Relaxed structures: Hf2NiSi2

Films of Hf2NiSi2 with (010) faces were cut to different thicknesses. Each has the bulk's composition, and bare surfaces. Indices refer to the conventional cell of the ordered crystal (C2/m). The in-plane lattice was held at the bulk's, and all atoms relaxed.

Hf2NiSi2 (C2/m), relaxed in r2SCAN+rVV10:
{"group": "C2/m", "cell": {"a": 9.644, "b": 3.844, "c": 9.363, "beta": 117.84}, "sites": [["Hf", "4i", 0.0032, 0, 0.1762], ["Hf", "4i", 0.1895, 0, 0.6028], ["Ni", "4i", 0.2188, 0.5, 0.8525], ["Si", "4i", 0.0192, 0.5, 0.3817], ["Si", "4i", 0.1455, 0.5, 0.0641]]}

The (010) surface of Hf2NiSi2 (C2/m), 3.8 Å film, relaxed in r2SCAN:
20
Lattice="9.3891 -0.0069 0 -4.5061 8.548 0 0 0 14.9185" pbc="T T F"
Si 3.518 0.183 6.249
Si -0.093 1.677 6.243
Si 4.976 6.864 6.243
Si 1.365 8.358 6.249
Ni 6.974 1.944 6.418
Ni -2.091 6.597 6.418
Hf 2.278 2.724 6.76
Hf 2.605 5.817 6.76
Hf -0.763 4.264 7.072
Hf 5.646 4.277 7.072
Hf 7.899 0.003 7.847
Hf -3.016 8.538 7.847
Hf 4.858 1.543 8.159
Hf 0.025 6.998 8.159
Ni 0.162 2.323 8.5
Ni 4.721 6.218 8.5
Si 7.229 2.59 8.675
Si 3.618 4.084 8.669
Si 1.265 4.457 8.669
Si -2.346 5.951 8.675

The (010) surface of Hf2NiSi2 (C2/m), 3.8 Å film, relaxed in PBEsol:
20
Lattice="9.3407 -0.0009 0 -4.4774 8.5157 0 0 0 14.9185" pbc="T T F"
Si 3.48 0.181 6.269
Si -0.089 1.609 6.261
Si 4.953 6.906 6.261
Si 1.384 8.334 6.269
Ni 6.939 1.941 6.433
Ni -2.076 6.574 6.433
Hf 2.269 2.707 6.782
Hf 2.594 5.808 6.782
Hf -0.747 4.247 6.998
Hf 5.611 4.268 6.998
Hf 7.849 0.01 7.92
Hf -2.986 8.504 7.92
Hf 4.833 1.55 8.137
Hf 0.031 6.964 8.137
Ni 0.163 2.316 8.486
Ni 4.701 6.198 8.486
Si 3.622 4.076 8.65
Si 1.241 4.439 8.65
Si 7.191 2.648 8.657
Si -2.328 5.867 8.657

The (010) surface of Hf2NiSi2 (C2/m), 3.8 Å film, relaxed in r2SCAN+rVV10:
20
Lattice="9.3644 -0.0073 0 -4.4946 8.5293 0 0 0 14.9185" pbc="T T F"
Si 3.505 0.181 6.247
Si -0.093 1.662 6.241
Si 4.963 6.86 6.241
Si 1.365 8.341 6.247
Ni 6.955 1.944 6.423
Ni -2.085 6.578 6.423
Hf 2.273 2.719 6.761
Hf 2.597 5.803 6.761
Hf -0.758 4.254 7.059
Hf 5.627 4.268 7.059
Hf 7.875 0.003 7.859
Hf -3.005 8.519 7.859
Hf 4.844 1.539 8.157
Hf 0.025 6.983 8.157
Ni 0.162 2.314 8.496
Ni 4.707 6.208 8.496
Si 7.21 2.595 8.677
Si 3.612 4.077 8.671
Si 1.258 4.445 8.671
Si -2.34 5.927 8.677

The (010) surface of Hf2NiSi2 (C2/m), 5.8 Å film, relaxed in r2SCAN:
30
Lattice="9.3891 -0.0069 0 -4.5061 8.548 0 0 0 16.837" pbc="T T F"
Si -0.108 1.294 6.304
Si 4.991 7.247 6.304
Si 3.512 0.069 6.482
Si 1.371 8.472 6.482
Ni 7.046 1.93 6.566
Hf 2.294 2.663 6.631
Hf -0.622 4.136 6.559
Hf 5.505 4.405 6.559
Hf 2.589 5.878 6.631
Ni -2.163 6.611 6.566
Hf 7.772 0.021 8.419
Hf 4.755 1.62 8.419
Ni 0.109 2.315 8.419
Si 7.083 3.051 8.419
Si 3.647 4.106 8.419
Si 1.236 4.435 8.419
Si -2.2 5.49 8.419
Ni 4.774 6.226 8.419
Hf 0.128 6.921 8.419
Hf -2.889 8.521 8.419
Hf 2.294 2.663 10.206
Hf 2.589 5.878 10.206
Ni 7.046 1.93 10.271
Hf -0.622 4.136 10.278
Hf 5.505 4.405 10.278
Ni -2.163 6.611 10.271
Si 3.512 0.069 10.355
Si 1.371 8.472 10.355
Si -0.108 1.294 10.533
Si 4.991 7.247 10.533

The (010) surface of Hf2NiSi2 (C2/m), 5.8 Å film, relaxed in PBEsol:
30
Lattice="9.3407 -0.0009 0 -4.4774 8.5157 0 0 0 16.837" pbc="T T F"
Si -0.108 1.296 6.316
Si 4.971 7.219 6.316
Si 3.483 0.083 6.497
Si 1.381 8.432 6.497
Ni 6.993 1.931 6.552
Hf -0.628 4.138 6.563
Hf 5.492 4.377 6.563
Ni -2.13 6.584 6.552
Hf 2.278 2.646 6.656
Hf 2.585 5.868 6.656
Hf 7.743 0.022 8.419
Hf 4.734 1.619 8.419
Ni 0.1 2.312 8.419
Si 7.06 3.037 8.419
Si 3.636 4.099 8.419
Si 1.227 4.416 8.419
Si -2.196 5.478 8.419
Ni 4.763 6.203 8.419
Hf 0.129 6.896 8.419
Hf -2.88 8.493 8.419
Hf 2.278 2.646 10.181
Hf 2.585 5.868 10.181
Si 3.483 0.083 10.34
Ni 6.993 1.931 10.285
Hf -0.628 4.138 10.274
Hf 5.492 4.377 10.274
Ni -2.13 6.584 10.285
Si 1.381 8.432 10.34
Si -0.108 1.296 10.521
Si 4.971 7.219 10.521

The (010) surface of Hf2NiSi2 (C2/m), 5.8 Å film, relaxed in r2SCAN+rVV10:
30
Lattice="9.3644 -0.0073 0 -4.4946 8.5293 0 0 0 16.837" pbc="T T F"
Si -0.108 1.289 6.305
Si 4.977 7.233 6.305
Si 3.5 0.07 6.479
Si 1.37 8.452 6.479
Ni 7.025 1.929 6.566
Hf 2.294 2.658 6.63
Hf -0.618 4.134 6.557
Hf 5.488 4.388 6.557
Hf 2.576 5.864 6.63
Ni -2.155 6.593 6.566
Hf 7.752 0.018 8.419
Hf 4.742 1.615 8.419
Ni 0.108 2.309 8.419
Si 7.067 3.045 8.419
Si 3.638 4.098 8.419
Si 1.232 4.424 8.419
Si -2.197 5.477 8.419
Ni 4.762 6.213 8.419
Hf 0.127 6.907 8.419
Hf -2.882 8.504 8.419
Hf 2.294 2.658 10.207
Hf 2.576 5.864 10.207
Ni 7.025 1.929 10.271
Hf -0.618 4.134 10.28
Hf 5.488 4.388 10.28
Ni -2.155 6.593 10.271
Si 3.5 0.07 10.358
Si 1.37 8.452 10.358
Si -0.108 1.289 10.532
Si 4.977 7.233 10.532

The (010) surface of Hf2NiSi2 (C2/m), 7.7 Å film, relaxed in r2SCAN:
40
Lattice="9.3891 -0.0069 0 -4.5061 8.548 0 0 0 18.7555" pbc="T T F"
Si -0.1 1.377 6.314
Si 4.983 7.164 6.314
Si 3.515 0.076 6.429
Si 1.368 8.465 6.429
Ni 7.033 1.955 6.531
Ni -2.149 6.586 6.531
Hf -0.63 4.203 6.562
Hf 5.513 4.338 6.562
Hf 2.298 2.679 6.678
Hf 2.585 5.862 6.678
Hf 1.61 0.006 8.305
Hf 3.273 8.535 8.305
Hf 4.799 1.614 8.388
Ni 0.078 2.406 8.435
Si 7.143 3.045 8.442
Si -2.26 5.496 8.442
Ni 4.805 6.135 8.435
Hf 0.084 6.927 8.388
Si 3.66 4.113 8.484
Si 1.223 4.428 8.484
Si 3.476 0.154 10.272
Si -0.007 1.222 10.314
Ni 7.058 1.861 10.32
Ni -2.175 6.68 10.32
Si 4.89 7.319 10.314
Si 1.407 8.387 10.272
Hf 2.337 2.653 10.367
Hf 2.546 5.888 10.367
Hf -0.643 4.28 10.451
Hf 5.526 4.261 10.451
Hf 4.838 1.588 12.077
Hf 0.045 6.953 12.077
Hf 7.766 0.064 12.193
Ni 0.104 2.312 12.224
Ni 4.779 6.229 12.224
Hf -2.883 8.477 12.193
Si 3.622 4.191 12.326
Si 1.262 4.35 12.326
Si 7.236 2.89 12.441
Si -2.353 5.651 12.441

The (010) surface of Hf2NiSi2 (C2/m), 7.7 Å film, relaxed in PBEsol:
40
Lattice="9.3407 -0.0009 0 -4.4774 8.5157 0 0 0 18.7555" pbc="T T F"
Si -0.1 1.376 6.331
Si 4.963 7.139 6.331
Si 3.485 0.093 6.438
Si 1.379 8.422 6.438
Ni 6.985 1.948 6.527
Ni -2.122 6.567 6.527
Hf -0.621 4.204 6.578
Hf 5.484 4.31 6.578
Hf 2.288 2.671 6.707
Hf 2.575 5.844 6.707
Hf 1.594 0.01 8.309
Hf 3.27 8.505 8.309
Hf 4.778 1.614 8.378
Ni 0.087 2.401 8.442
Si 7.115 3.034 8.44
Si -2.252 5.48 8.44
Ni 4.776 6.113 8.442
Hf 0.085 6.901 8.378
Si 3.646 4.095 8.503
Si 1.217 4.42 8.503
Si 3.456 0.162 10.252
Si -0.013 1.223 10.315
Ni 7.015 1.856 10.314
Ni -2.151 6.659 10.314
Si 4.876 7.292 10.315
Si 1.407 8.353 10.252
Hf 2.324 2.643 10.378
Hf 5.509 4.247 10.446
Hf -0.645 4.268 10.446
Hf 2.539 5.872 10.378
Hf 4.814 1.586 12.048
Hf 0.05 6.929 12.048
Hf 7.723 0.053 12.178
Ni 0.117 2.309 12.229
Ni 4.747 6.206 12.229
Hf -2.859 8.462 12.178
Si 3.617 4.164 12.317
Si 1.246 4.35 12.317
Si 7.202 2.881 12.424
Si -2.338 5.634 12.424

The (010) surface of Hf2NiSi2 (C2/m), 7.7 Å film, relaxed in r2SCAN+rVV10:
40
Lattice="9.3644 -0.0073 0 -4.4946 8.5293 0 0 0 18.7555" pbc="T T F"
Si -0.099 1.364 6.313
Si 4.968 7.158 6.313
Si 3.502 0.076 6.43
Si 1.368 8.446 6.43
Ni 7.014 1.953 6.537
Ni -2.144 6.569 6.537
Hf -0.627 4.196 6.562
Hf 5.497 4.326 6.562
Hf 2.297 2.673 6.678
Hf 2.573 5.849 6.678
Hf 1.607 0.006 8.311
Hf 3.263 8.516 8.311
Hf 4.786 1.609 8.391
Ni 0.079 2.396 8.43
Si 7.125 3.037 8.446
Si -2.256 5.485 8.446
Ni 4.791 6.126 8.43
Hf 0.084 6.913 8.391
Si 3.651 4.104 8.484
Si 1.219 4.418 8.484
Si 3.466 0.153 10.272
Si -0.008 1.22 10.31
Ni 7.038 1.861 10.325
Ni -2.168 6.661 10.325
Si 4.878 7.302 10.31
Si 1.404 8.369 10.272
Hf 2.331 2.649 10.364
Hf -0.64 4.27 10.444
Hf 5.51 4.252 10.444
Hf 2.538 5.873 10.364
Hf 4.82 1.584 12.077
Hf 0.049 6.937 12.077
Hf 7.744 0.061 12.194
Ni 0.103 2.305 12.218
Ni 4.766 6.217 12.218
Hf -2.874 8.461 12.194
Si 3.615 4.181 12.326
Si 1.255 4.341 12.326
Si 7.216 2.893 12.443
Si -2.346 5.629 12.443
